Relaxed structures from a DFT study of SiF3 adsorbed on α-cristobalite SiO2(101) with 4.9 single silanols per nm²

They can include metastable forms and reference structures, such as a clean host or a free molecule. Learned potentials proposed many of the starting structures, and made any amorphous part.

A slab (F3H16O64Si33, net moment 1 μB), relaxed in r2SCAN+rVV10 with the first 40 atoms held:
116
Lattice="12.8567 0 0 -2.0524 12.6918 0 0 0 25" pbc="T T F"
H 7.08 2.814 5
H 3.353 5.987 5
H -0.375 9.16 5
H 8.755 12.333 5
H 1.73 0.184 5.474
H 10.859 3.357 5.474
H 7.132 6.53 5.474
H 3.405 9.703 5.474
O 5.86 1.102 6.332
O 2.133 4.275 6.332
O 11.262 7.448 6.332
O 7.535 10.621 6.332
Si 6.589 2.542 6.355
Si 2.862 5.715 6.355
Si -0.866 8.888 6.355
Si 8.264 12.061 6.355
Si 2.254 0.294 6.843
O 9.267 0.518 6.773
Si 11.383 3.467 6.843
O 5.539 3.691 6.773
Si 7.656 6.64 6.843
O 1.812 6.864 6.773
Si 3.929 9.813 6.843
O 10.941 10.037 6.773
O 0 2.816 6.898
O 9.129 5.989 6.898
O 5.402 9.162 6.898
O 1.675 12.335 6.898
Si 5.232 0.017 7.345
O 2.383 1.84 7.29
Si 1.505 3.19 7.345
O 11.512 5.013 7.29
Si 10.634 6.363 7.345
O 7.785 8.186 7.29
Si 6.907 9.536 7.345
O 4.058 11.358 7.29
O 7.806 2.577 7.414
O 4.078 5.75 7.414
O 0.351 8.923 7.414
O 9.48 12.096 7.414
Si 9.108 1.721 7.848
Si 5.378 4.889 7.85
O 10.407 2.678 7.862
O 6.676 5.85 7.864
Si 1.652 8.066 7.857
O 2.955 9.021 7.863
Si 10.775 11.237 7.85
O -0.775 12.188 7.865
O 5.263 0.642 8.831
O 1.523 3.834 8.824
O 10.659 7.018 8.817
O 6.901 10.175 8.829
O 8.94 1.145 9.346
O 5.196 4.279 9.335
O 10.529 10.661 9.338
O 1.489 7.51 9.368
O 9.17 5.38 10.219
Si 4.586 0.411 10.275
O 0.098 2.169 10.261
Si 0.868 3.593 10.276
Si 9.976 6.783 10.254
O 5.455 8.572 10.321
Si 6.253 9.984 10.289
O 1.72 11.703 10.251
O 3.583 1.638 10.587
O -0.152 4.799 10.617
O 8.966 7.998 10.585
O 5.262 11.207 10.635
Si 9.431 1.397 10.869
Si 5.675 4.505 10.865
Si 1.928 7.725 10.915
Si 11.049 10.855 10.859
O -0.343 10.209 11.009
O 10.886 0.763 11.144
O 7.15 3.913 11.131
O 9.561 2.969 11.206
O 5.785 6.087 11.171
O 3.404 7.128 11.205
O -1.659 12.416 11.238
O 2.02 9.288 11.316
O 5.733 0.426 11.416
Si 12.44 1.113 11.386
O 2.037 3.623 11.395
Si 8.693 4.32 11.357
O 11.133 6.785 11.384
Si 4.966 7.452 11.38
O 7.434 9.999 11.393
Si 1.166 10.661 11.365
Si 3.353 2.747 11.747
Si 8.736 9.109 11.742
O 8.357 0.667 11.829
O 4.625 3.746 11.832
Si -0.401 5.931 11.752
O 0.871 6.926 11.841
O 10.022 10.082 11.847
Si 5.05 12.342 11.779
O 8.92 4.992 12.823
O 1.281 11.423 12.79
O -0.182 1.758 12.861
O 5.271 7.989 12.908
O 8.337 8.376 13.143
H 0.727 1.73 13.193
O 3.009 2.009 13.155
H 9.823 4.946 13.168
O -0.778 5.241 13.176
H 6.201 8.101 13.174
O 4.836 11.679 13.244
H 3.384 1.132 13.299
H 8.767 7.542 13.361
H -0.283 4.466 13.459
H 1.653 10.97 13.561
H 5.589 11.567 13.829
Si 3.755 9.133 14.216
F 3.276 7.711 14.738
F 2.623 10.122 14.837
F 5.053 9.52 15.057

A slab (F3H16O64Si33, net moment 1 μB), relaxed in r2SCAN+rVV10 with the first 40 atoms held:
116
Lattice="12.8567 0 0 -2.0524 12.6918 0 0 0 25" pbc="T T F"
H 7.08 2.814 5
H 3.353 5.987 5
H -0.375 9.16 5
H 8.755 12.333 5
H 1.73 0.184 5.474
H 10.859 3.357 5.474
H 7.132 6.53 5.474
H 3.405 9.703 5.474
O 5.86 1.102 6.332
O 2.133 4.275 6.332
O 11.262 7.448 6.332
O 7.535 10.621 6.332
Si 6.589 2.542 6.355
Si 2.862 5.715 6.355
Si -0.866 8.888 6.355
Si 8.264 12.061 6.355
Si 2.254 0.294 6.843
O 9.267 0.518 6.773
Si 11.383 3.467 6.843
O 5.539 3.691 6.773
Si 7.656 6.64 6.843
O 1.812 6.864 6.773
Si 3.929 9.813 6.843
O 10.941 10.037 6.773
O 0 2.816 6.898
O 9.129 5.989 6.898
O 5.402 9.162 6.898
O 1.675 12.335 6.898
Si 5.232 0.017 7.345
O 2.383 1.84 7.29
Si 1.505 3.19 7.345
O 11.512 5.013 7.29
Si 10.634 6.363 7.345
O 7.785 8.186 7.29
Si 6.907 9.536 7.345
O 4.058 11.358 7.29
O 7.806 2.577 7.414
O 4.078 5.75 7.414
O 0.351 8.923 7.414
O 9.48 12.096 7.414
Si 10.774 11.236 7.849
Si 9.107 1.719 7.853
O 10.408 2.675 7.864
Si 5.379 4.894 7.854
O 6.681 5.848 7.862
Si 1.65 8.066 7.854
O 2.953 9.02 7.864
O -0.775 12.187 7.865
O 5.236 0.629 8.84
O 1.531 3.821 8.829
O 10.663 7.007 8.821
O 6.945 10.186 8.818
O 10.525 10.654 9.333
O 8.927 1.147 9.354
O 5.199 4.342 9.363
O 1.46 7.503 9.358
O 9.232 5.316 10.225
O 5.489 8.498 10.198
Si 4.586 0.398 10.3
O 0.111 2.13 10.251
Si 0.875 3.559 10.276
Si 10.001 6.741 10.262
Si 6.278 9.912 10.251
O 1.721 11.69 10.298
O -0.156 4.757 10.614
O 8.966 7.93 10.607
O 5.248 11.108 10.598
O 3.609 1.63 10.654
Si 9.419 1.35 10.886
Si 5.682 4.55 10.897
Si 1.934 7.695 10.895
Si 11.048 10.823 10.854
O -0.342 10.172 10.986
O 10.888 0.736 11.128
O 7.154 3.937 11.135
O 3.416 7.1 11.12
O 9.521 2.91 11.28
O 5.797 6.114 11.294
O 2.038 9.253 11.315
O -1.66 12.381 11.253
O 5.775 0.393 11.402
Si 12.443 1.082 11.38
O 2.033 3.593 11.403
Si 8.703 4.297 11.376
O 11.164 6.763 11.386
Si 4.958 7.489 11.359
O 7.428 9.928 11.385
Si 1.162 10.611 11.377
Si -0.38 5.892 11.75
Si 5.056 12.246 11.727
O 8.366 0.556 11.829
Si 3.369 2.765 11.789
O 4.635 3.771 11.847
O 0.899 6.879 11.834
Si 8.741 9.056 11.752
O 10.018 10.044 11.832
O -0.187 1.745 12.849
O 8.932 4.998 12.83
O 5.167 8.246 12.795
O 1.238 11.303 12.835
H 4.923 10.501 13.142
H 0.703 1.666 13.218
O 3.033 2.11 13.232
H 9.833 4.947 13.179
O -0.745 5.192 13.174
H 6.056 8.177 13.172
O 8.378 8.341 13.168
O 4.857 11.469 13.171
H 8.736 7.462 13.329
H -0.314 4.358 13.389
H 3.682 1.521 13.635
H 1.698 10.872 13.562
F 5.331 0.614 14.359
F 3.016 10.837 14.983
Si 3.936 12.13 15.223
F 3.58 12.543 16.719

A slab (F3H16O64Si33, net moment 1 μB), relaxed in r2SCAN+rVV10 with the first 40 atoms held:
116
Lattice="12.8567 0 0 -2.0524 12.6918 0 0 0 25" pbc="T T F"
H 7.08 2.814 5
H 3.353 5.987 5
H -0.375 9.16 5
H 8.755 12.333 5
H 1.73 0.184 5.474
H 10.859 3.357 5.474
H 7.132 6.53 5.474
H 3.405 9.703 5.474
O 5.86 1.102 6.332
O 2.133 4.275 6.332
O 11.262 7.448 6.332
O 7.535 10.621 6.332
Si 6.589 2.542 6.355
Si 2.862 5.715 6.355
Si -0.866 8.888 6.355
Si 8.264 12.061 6.355
Si 2.254 0.294 6.843
O 9.267 0.518 6.773
Si 11.383 3.467 6.843
O 5.539 3.691 6.773
Si 7.656 6.64 6.843
O 1.812 6.864 6.773
Si 3.929 9.813 6.843
O 10.941 10.037 6.773
O 0 2.816 6.898
O 9.129 5.989 6.898
O 5.402 9.162 6.898
O 1.675 12.335 6.898
Si 5.232 0.017 7.345
O 2.383 1.84 7.29
Si 1.505 3.19 7.345
O 11.512 5.013 7.29
Si 10.634 6.363 7.345
O 7.785 8.186 7.29
Si 6.907 9.536 7.345
O 4.058 11.358 7.29
O 7.806 2.577 7.414
O 4.078 5.75 7.414
O 0.351 8.923 7.414
O 9.48 12.096 7.414
Si 10.773 11.237 7.846
Si 9.108 1.72 7.852
O 10.408 2.676 7.863
Si 5.379 4.893 7.854
O 6.681 5.848 7.862
Si 1.65 8.065 7.855
O 2.952 9.021 7.864
O -0.773 12.184 7.867
O 5.235 0.618 8.847
O 1.531 3.83 8.824
O 10.67 7.012 8.819
O 6.945 10.182 8.82
O 10.511 10.653 9.327
O 8.937 1.151 9.355
O 5.197 4.334 9.36
O 1.462 7.501 9.358
O 0.145 2.118 10.245
O 9.232 5.32 10.211
O 5.478 8.513 10.209
Si 4.612 0.403 10.321
Si 0.885 3.559 10.273
Si 10.004 6.742 10.257
Si 6.278 9.92 10.257
O 1.756 11.688 10.355
O -0.161 4.741 10.618
O 8.97 7.932 10.599
O 5.269 11.13 10.603
O 3.626 1.629 10.669
Si 11.033 10.816 10.846
Si 9.438 1.36 10.884
Si 5.688 4.548 10.891
Si 1.933 7.686 10.898
O -0.36 10.147 10.968
O 10.908 0.748 11.121
O 7.161 3.934 11.121
O 3.418 7.103 11.125
O 9.54 2.923 11.271
O 5.803 6.115 11.273
O 2.015 9.244 11.324
O -1.653 12.368 11.255
O 5.802 0.404 11.419
Si 12.464 1.08 11.378
O 2.049 3.608 11.391
Si 8.708 4.301 11.365
O 11.165 6.758 11.382
Si 4.962 7.488 11.363
O 7.43 9.921 11.39
Si 1.137 10.597 11.371
Si -0.383 5.881 11.75
O 8.392 0.573 11.832
Si 3.376 2.774 11.794
O 0.9 6.864 11.832
Si 8.74 9.046 11.753
O 10.015 10.04 11.836
Si 5.086 12.257 11.751
O 4.647 3.775 11.852
O -0.158 1.742 12.845
O 8.93 5.013 12.815
O 5.18 8.217 12.808
O 1.178 11.296 12.845
H 0.746 1.708 13.19
O 3.012 2.131 13.234
H 9.823 4.943 13.181
O -0.752 5.193 13.178
H 6.064 8.131 13.191
O 8.393 8.318 13.165
H 5.047 10.537 13.18
O 4.903 11.494 13.195
H 8.729 7.425 13.302
H -0.313 4.37 13.412
H 0.662 10.912 13.559
H 3.654 1.547 13.661
F 5.041 0.466 14.288
Si 3.096 11.656 14.849
F 1.698 11.484 15.618
F 4.199 11.726 15.985

A slab (F3H16O64Si33, net moment 1 μB), relaxed in r2SCAN+rVV10 with the first 40 atoms held:
116
Lattice="12.8567 0 0 -2.0524 12.6918 0 0 0 25" pbc="T T F"
H 7.08 2.814 5
H 3.353 5.987 5
H -0.375 9.16 5
H 8.755 12.333 5
H 1.73 0.184 5.474
H 10.859 3.357 5.474
H 7.132 6.53 5.474
H 3.405 9.703 5.474
O 5.86 1.102 6.332
O 2.133 4.275 6.332
O 11.262 7.448 6.332
O 7.535 10.621 6.332
Si 6.589 2.542 6.355
Si 2.862 5.715 6.355
Si -0.866 8.888 6.355
Si 8.264 12.061 6.355
Si 2.254 0.294 6.843
O 9.267 0.518 6.773
Si 11.383 3.467 6.843
O 5.539 3.691 6.773
Si 7.656 6.64 6.843
O 1.812 6.864 6.773
Si 3.929 9.813 6.843
O 10.941 10.037 6.773
O 0 2.816 6.898
O 9.129 5.989 6.898
O 5.402 9.162 6.898
O 1.675 12.335 6.898
Si 5.232 0.017 7.345
O 2.383 1.84 7.29
Si 1.505 3.19 7.345
O 11.512 5.013 7.29
Si 10.634 6.363 7.345
O 7.785 8.186 7.29
Si 6.907 9.536 7.345
O 4.058 11.358 7.29
O 7.806 2.577 7.414
O 4.078 5.75 7.414
O 0.351 8.923 7.414
O 9.48 12.096 7.414
Si 5.378 4.89 7.848
Si 9.107 1.72 7.85
O 10.407 2.678 7.862
O 6.677 5.85 7.864
Si 1.653 8.063 7.855
O 2.952 9.023 7.863
Si 10.777 11.238 7.852
O -0.775 12.19 7.864
O 5.25 0.651 8.827
O 1.524 3.836 8.823
O 10.66 7.017 8.818
O 6.896 10.184 8.825
O 8.934 1.148 9.349
O 5.196 4.288 9.336
O 10.555 10.668 9.348
O 1.499 7.47 9.353
O 9.162 5.394 10.229
Si 4.574 0.453 10.276
O 0.076 2.193 10.261
Si 0.855 3.613 10.27
Si 9.972 6.795 10.254
O 5.422 8.597 10.301
Si 6.233 10.003 10.28
O 1.689 11.757 10.281
O 3.582 1.694 10.577
O -0.159 4.829 10.593
O 8.967 8.018 10.57
O 5.251 11.229 10.632
Si 9.409 1.4 10.878
Si 5.67 4.536 10.864
Si 1.93 7.726 10.896
Si 11.051 10.878 10.876
O 7.138 3.937 11.145
O -0.341 10.247 11.076
O 10.87 0.778 11.152
O 9.541 2.976 11.209
O 5.786 6.121 11.156
O 3.397 7.126 11.232
O 2.044 9.302 11.204
O -1.672 12.444 11.247
O 5.73 0.483 11.404
Si 12.422 1.138 11.389
O 2.014 3.649 11.4
Si 8.684 4.332 11.364
O 11.124 6.802 11.389
Si 4.956 7.479 11.373
O 7.413 10.002 11.387
Si 1.192 10.661 11.37
Si 3.344 2.792 11.744
Si -0.403 5.949 11.741
Si 8.726 9.125 11.729
O 8.34 0.667 11.837
O 4.608 3.801 11.836
O 0.859 6.957 11.834
O 10.004 10.105 11.845
Si 5.019 12.355 11.786
O 8.917 5.003 12.831
O 1.387 11.298 12.85
O -0.196 1.798 12.858
O 5.301 8.046 12.884
H 6.252 8.139 13.084
O 8.319 8.377 13.123
H 0.707 1.744 13.2
O 3.005 2.062 13.157
H 9.821 4.955 13.173
O -0.755 5.231 13.159
O 4.711 11.712 13.231
H 8.756 7.545 13.337
H 3.483 1.256 13.379
H -0.326 4.394 13.363
H 2.038 10.864 13.413
H 5.347 11.171 13.706
F 3.059 9.136 13.982
Si 4.189 8.498 14.916
F 5.37 9.576 15.01
F 3.535 8.554 16.367

A slab (F3H16O64Si33, net moment 1 μB), relaxed in r2SCAN+rVV10 with the first 40 atoms held:
116
Lattice="12.8567 0 0 -2.0524 12.6918 0 0 0 25" pbc="T T F"
H 7.08 2.814 5
H 3.353 5.987 5
H -0.375 9.16 5
H 8.755 12.333 5
H 1.73 0.184 5.474
H 10.859 3.357 5.474
H 7.132 6.53 5.474
H 3.405 9.703 5.474
O 5.86 1.102 6.332
O 2.133 4.275 6.332
O 11.262 7.448 6.332
O 7.535 10.621 6.332
Si 6.589 2.542 6.355
Si 2.862 5.715 6.355
Si -0.866 8.888 6.355
Si 8.264 12.061 6.355
Si 2.254 0.294 6.843
O 9.267 0.518 6.773
Si 11.383 3.467 6.843
O 5.539 3.691 6.773
Si 7.656 6.64 6.843
O 1.812 6.864 6.773
Si 3.929 9.813 6.843
O 10.941 10.037 6.773
O 0 2.816 6.898
O 9.129 5.989 6.898
O 5.402 9.162 6.898
O 1.675 12.335 6.898
Si 5.232 0.017 7.345
O 2.383 1.84 7.29
Si 1.505 3.19 7.345
O 11.512 5.013 7.29
Si 10.634 6.363 7.345
O 7.785 8.186 7.29
Si 6.907 9.536 7.345
O 4.058 11.358 7.29
O 7.806 2.577 7.414
O 4.078 5.75 7.414
O 0.351 8.923 7.414
O 9.48 12.096 7.414
Si 9.104 1.719 7.849
Si 10.774 11.238 7.847
O 10.409 2.672 7.864
Si 5.381 4.894 7.85
O 6.681 5.85 7.862
Si 1.65 8.065 7.854
O 2.952 9.021 7.864
O -0.773 12.186 7.867
O 5.248 0.623 8.844
O 1.537 3.801 8.838
O 10.674 7.011 8.82
O 6.938 10.187 8.818
O 8.889 1.146 9.341
O 10.526 10.661 9.335
O 5.209 4.326 9.352
O 1.464 7.501 9.358
O 9.273 5.294 10.213
O 5.487 8.509 10.209
Si 4.626 0.401 10.316
O 0.114 2.122 10.28
Si 0.897 3.539 10.293
Si 10.022 6.728 10.263
Si 6.276 9.924 10.259
O 1.756 11.688 10.32
O -0.125 4.745 10.629
O 8.975 7.904 10.615
O 5.259 11.121 10.617
O 3.631 1.623 10.662
Si 9.414 1.327 10.861
Si 5.719 4.547 10.874
Si 1.95 7.681 10.894
Si 11.039 10.815 10.858
O 10.883 0.68 11.016
O -0.343 10.17 10.987
O 7.188 3.926 11.106
O 3.432 7.088 11.112
O 9.561 2.886 11.261
O 5.83 6.113 11.251
O 2.041 9.245 11.31
Si 1.167 10.594 11.346
O -1.665 12.364 11.297
O 5.793 0.391 11.432
Si 12.411 1.058 11.371
O 2.06 3.564 11.416
Si 8.74 4.271 11.359
O 11.188 6.753 11.384
Si 4.976 7.478 11.356
O 7.444 9.915 11.377
O 8.378 0.564 11.833
Si 3.416 2.768 11.792
O 4.676 3.78 11.837
Si -0.358 5.882 11.758
O 0.918 6.873 11.841
Si 8.743 9.034 11.753
O 10.031 10.012 11.834
Si 5.075 12.23 11.79
O 12.571 1.737 12.839
O 8.959 4.969 12.816
O 5.172 8.183 12.813
O 1.243 11.239 12.834
H 9.856 4.915 13.173
O -0.722 5.182 13.182
H 6.07 8.17 13.171
O 8.381 8.324 13.171
O 4.906 11.523 13.232
O 3.17 2.118 13.256
H 8.728 7.438 13.326
H 4.878 10.56 13.26
H -0.289 4.347 13.39
H 0.251 1.259 13.48
H 8.461 11.879 13.543
H 3.93 1.888 13.796
Si 0.796 11.666 14.29
F -0.598 12.399 14.278
F 1.849 12.636 14.929
F 0.654 10.425 15.232

A slab (F3H16O64Si33, net moment 1 μB), relaxed in r2SCAN+rVV10 with the first 40 atoms held:
116
Lattice="12.8567 0 0 -2.0524 12.6918 0 0 0 25" pbc="T T F"
H 7.08 2.814 5
H 3.353 5.987 5
H -0.375 9.16 5
H 8.755 12.333 5
H 1.73 0.184 5.474
H 10.859 3.357 5.474
H 7.132 6.53 5.474
H 3.405 9.703 5.474
O 5.86 1.102 6.332
O 2.133 4.275 6.332
O 11.262 7.448 6.332
O 7.535 10.621 6.332
Si 6.589 2.542 6.355
Si 2.862 5.715 6.355
Si -0.866 8.888 6.355
Si 8.264 12.061 6.355
Si 2.254 0.294 6.843
O 9.267 0.518 6.773
Si 11.383 3.467 6.843
O 5.539 3.691 6.773
Si 7.656 6.64 6.843
O 1.812 6.864 6.773
Si 3.929 9.813 6.843
O 10.941 10.037 6.773
O 0 2.816 6.898
O 9.129 5.989 6.898
O 5.402 9.162 6.898
O 1.675 12.335 6.898
Si 5.232 0.017 7.345
O 2.383 1.84 7.29
Si 1.505 3.19 7.345
O 11.512 5.013 7.29
Si 10.634 6.363 7.345
O 7.785 8.186 7.29
Si 6.907 9.536 7.345
O 4.058 11.358 7.29
O 7.806 2.577 7.414
O 4.078 5.75 7.414
O 0.351 8.923 7.414
O 9.48 12.096 7.414
Si 9.1 1.717 7.849
O 10.409 2.667 7.867
Si 5.38 4.892 7.852
O 6.681 5.848 7.864
Si 1.652 8.066 7.853
O 2.953 9.022 7.862
Si 10.779 11.237 7.853
O -0.777 12.196 7.863
O 5.251 0.67 8.82
O 1.512 3.811 8.835
O 10.66 6.994 8.829
O 6.94 10.185 8.819
O 8.852 1.137 9.334
O 10.598 10.651 9.348
O 5.201 4.319 9.353
O 1.479 7.502 9.356
O 5.51 8.495 10.22
O 1.741 11.697 10.219
Si 4.593 0.411 10.264
Si 0.877 3.619 10.303
O 9.265 5.308 10.273
Si 10.015 6.744 10.284
Si 6.277 9.921 10.26
O 0.075 2.21 10.35
O 3.578 1.614 10.632
O -0.11 4.845 10.638
O 8.976 7.937 10.616
O 5.242 11.111 10.601
Si 9.376 1.303 10.854
Si 5.711 4.525 10.879
Si 1.972 7.728 10.885
Si 11.078 10.852 10.883
O 10.844 0.637 10.976
O 7.18 3.906 11.103
O 3.44 7.104 11.126
O -0.301 10.251 11.123
O 9.542 2.858 11.256
O 5.818 6.088 11.264
O 2.1 9.296 11.251
O -1.663 12.425 11.253
O 5.757 0.416 11.385
Si 12.354 1.082 11.38
O 2.076 3.647 11.392
Si 8.731 4.25 11.386
O 11.175 6.8 11.409
Si 4.989 7.468 11.369
O 7.438 9.944 11.385
Si 1.238 10.656 11.363
Si 3.386 2.77 11.745
Si 8.753 9.076 11.75
Si 5.015 12.232 11.749
O 8.347 0.528 11.833
O 4.669 3.739 11.837
Si -0.346 5.97 11.79
O 0.921 6.973 11.849
O 10.033 10.062 11.83
O 5.216 8.165 12.825
O 1.449 11.364 12.818
O 8.937 4.894 12.864
O 3.066 2.092 13.204
O -0.657 5.29 13.223
H 6.116 8.111 13.175
O 8.387 8.383 13.177
H 2.344 11.311 13.18
O 4.656 11.514 13.164
H 3.243 1.148 13.302
H 9.801 4.755 13.274
H 5.021 10.637 13.325
H 8.85 7.575 13.419
H -0.033 4.634 13.576
H 1.592 2.705 13.94
O 0.739 3.067 14.265
F 11.085 2.463 14.393
F -0.043 0.589 14.726
Si 12.509 2.111 14.957
F 12.447 2.349 16.504

A slab (F3H16O64Si33, net moment 1 μB), relaxed in r2SCAN+rVV10 with the first 40 atoms held:
116
Lattice="12.8567 0 0 -2.0524 12.6918 0 0 0 25" pbc="T T F"
H 7.08 2.814 5
H 3.353 5.987 5
H -0.375 9.16 5
H 8.755 12.333 5
H 1.73 0.184 5.474
H 10.859 3.357 5.474
H 7.132 6.53 5.474
H 3.405 9.703 5.474
O 5.86 1.102 6.332
O 2.133 4.275 6.332
O 11.262 7.448 6.332
O 7.535 10.621 6.332
Si 6.589 2.542 6.355
Si 2.862 5.715 6.355
Si -0.866 8.888 6.355
Si 8.264 12.061 6.355
Si 2.254 0.294 6.843
O 9.267 0.518 6.773
Si 11.383 3.467 6.843
O 5.539 3.691 6.773
Si 7.656 6.64 6.843
O 1.812 6.864 6.773
Si 3.929 9.813 6.843
O 10.941 10.037 6.773
O 0 2.816 6.898
O 9.129 5.989 6.898
O 5.402 9.162 6.898
O 1.675 12.335 6.898
Si 5.232 0.017 7.345
O 2.383 1.84 7.29
Si 1.505 3.19 7.345
O 11.512 5.013 7.29
Si 10.634 6.363 7.345
O 7.785 8.186 7.29
Si 6.907 9.536 7.345
O 4.058 11.358 7.29
O 7.806 2.577 7.414
O 4.078 5.75 7.414
O 0.351 8.923 7.414
O 9.48 12.096 7.414
Si 9.105 1.718 7.854
O 10.408 2.675 7.864
Si 5.377 4.891 7.854
O 6.68 5.847 7.864
Si 1.651 8.068 7.852
O 2.954 9.02 7.864
Si 10.778 11.238 7.853
O -0.774 12.191 7.864
O 5.254 0.648 8.827
O 1.524 3.829 8.825
O 10.657 6.998 8.827
O 6.924 10.176 8.824
O 8.916 1.147 9.353
O 5.183 4.321 9.354
O 1.459 7.516 9.359
O 10.57 10.668 9.351
O 0.073 2.146 10.229
O 9.188 5.331 10.233
O 5.48 8.498 10.236
O 1.754 11.661 10.24
Si 4.585 0.392 10.269
Si 0.85 3.568 10.262
Si 9.979 6.746 10.264
Si 6.254 9.923 10.265
O 3.558 1.596 10.596
O -0.178 4.766 10.602
O 8.963 7.955 10.597
O 5.23 11.122 10.607
Si 9.38 1.351 10.892
Si 5.647 4.518 10.895
Si 1.923 7.7 10.899
Si 11.048 10.864 10.886
O 10.855 0.748 11.142
O 7.122 3.916 11.14
O 3.4 7.105 11.138
O -0.334 10.254 11.101
O 9.495 2.917 11.274
O 5.76 6.082 11.285
O 2.025 9.255 11.341
O -1.688 12.425 11.28
O 5.743 0.419 11.396
Si 12.403 1.121 11.377
O 2.009 3.586 11.391
Si 8.667 4.297 11.376
O 11.134 6.755 11.397
Si 4.948 7.472 11.381
O 7.417 9.945 11.389
Si 1.201 10.645 11.384
Si 3.329 2.718 11.745
Si -0.399 5.893 11.747
Si 8.733 9.076 11.746
O 8.329 0.56 11.83
O 4.597 3.718 11.831
O 0.872 6.887 11.819
O 10.005 10.069 11.835
Si 5.011 12.246 11.759
O -0.222 1.824 12.831
O 8.892 4.995 12.834
O 5.176 8.174 12.836
O 1.379 11.38 12.829
H 0.683 1.777 13.171
O 2.983 1.984 13.157
H 9.792 4.943 13.183
O -0.726 5.175 13.172
H 6.085 8.147 13.169
O 8.378 8.348 13.159
O 4.701 11.535 13.185
H 3.318 1.088 13.278
H -0.381 4.284 13.304
H 8.739 7.467 13.308
H 4.949 10.611 13.299
H 2.213 11.213 13.287
F 2.583 6.996 14.262
F 0.54 8.551 14.305
F 2.881 9.518 14.574
Si 1.96 8.277 14.935
